Relaxed structures from a DFT study of these cases:
- an inhibitor layer of p-toluidine (bound by toluidine → C7H8N* + ½ H2) on bare W(110)
- a full inhibitor layer of p-toluidine (bound by toluidine → C7H8N* + ½ H2) on bare W(110)

They can include metastable forms and reference structures, such as a clean host or a free molecule. Learned potentials proposed many of the starting structures, and made any amorphous part.

A slab (C14H16N2W84), relaxed in r2SCAN+rVV10 with the first 42 atoms held:
116
Lattice="12.9382 0 0 -5.9863 11.47 0 0 0 27.5" pbc="T T F"
W 3.862 0.273 6
W 11.586 0.819 6
W 6.373 1.365 6
W 1.159 1.912 6
W 8.883 2.458 6
W 3.669 3.004 6
W -1.545 3.55 6
W 6.179 4.096 6
W 0.965 4.643 6
W 8.69 5.189 6
W 3.476 5.735 6
W -1.738 6.281 6
W 5.986 6.827 6
W 0.772 7.374 6
W 8.497 7.92 6
W 3.283 8.466 6
W -1.931 9.012 6
W 5.793 9.558 6
W 0.579 10.104 6
W -4.635 10.651 6
W 3.09 11.197 6
W 0 0 8.235
W 7.724 0.546 8.235
W 2.51 1.092 8.235
W 10.235 1.639 8.235
W 5.021 2.185 8.235
W -0.193 2.731 8.235
W 7.531 3.277 8.235
W 2.317 3.823 8.235
W 10.042 4.37 8.235
W 4.828 4.916 8.235
W -0.386 5.462 8.235
W 7.338 6.008 8.235
W 2.124 6.554 8.235
W -3.09 7.101 8.235
W 4.635 7.647 8.235
W -0.579 8.193 8.235
W 7.145 8.739 8.235
W 1.931 9.285 8.235
W -3.283 9.832 8.235
W 4.441 10.378 8.235
W -0.772 10.924 8.235
W 3.864 0.285 10.464
W 11.576 0.805 10.487
W 6.372 1.371 10.482
W 1.155 1.891 10.475
W 8.876 2.442 10.487
W 3.66 3.009 10.454
W -1.547 3.547 10.472
W 6.162 4.081 10.479
W 0.961 4.639 10.474
W 8.673 5.176 10.475
W 3.475 5.747 10.478
W -1.739 6.275 10.475
W 5.996 6.834 10.464
W 0.764 7.359 10.477
W 8.506 7.913 10.454
W 3.278 8.484 10.472
W -1.92 9.016 10.478
W 5.798 9.561 10.482
W 0.598 10.108 10.472
W -4.64 10.628 10.479
W 3.09 11.196 10.45
W 2.519 1.081 12.602
W 10.247 1.658 12.63
W -0.209 2.742 12.632
W 2.271 3.792 12.614
W 10.06 4.36 12.632
W 4.761 4.911 12.633
W 7.325 6.01 12.602
W -3.095 7.045 12.613
W 1.92 9.265 12.594
W -3.256 9.769 12.633
W 0.03 0.019 12.718
W 7.747 0.545 12.719
W 4.997 2.215 12.729
W 7.535 3.312 12.718
W -0.392 5.451 12.675
W 2.089 6.514 12.659
W 4.608 7.64 12.697
W -0.598 8.143 12.659
W 7.184 8.731 12.727
W 4.431 10.397 12.718
W -0.768 10.898 12.696
C 3.946 6.465 14.504
C -1.497 9.762 14.503
C 4.539 0.807 14.733
C 6.153 7.672 14.735
C 6.708 1.966 14.77
H 4.441 5.519 14.829
C 4.701 7.683 14.845
C 4.023 8.963 14.786
H -2.564 9.762 14.83
C 6.177 10.131 14.773
C -0.766 10.994 14.845
C 0.683 10.985 14.786
C 7.451 0.726 14.915
C 5.268 2.047 14.918
H 2.896 6.459 14.872
H -1.015 8.828 14.867
C 6.915 8.892 14.919
C 4.734 10.217 14.914
H 3.485 0.812 15.031
N 7.447 3.175 14.95
H 6.646 6.74 15.033
N 6.907 11.346 14.951
H 2.977 8.942 15.089
H 1.148 10.048 15.089
H 12.361 0.624 15.379
H 8.357 3.049 15.377
H 6.917 3.917 15.389
H -5.127 11.222 15.386
H 4.839 2.827 15.537
H 7.81 8.872 15.529
H 8.33 0.72 15.553
H 4.323 10.993 15.554
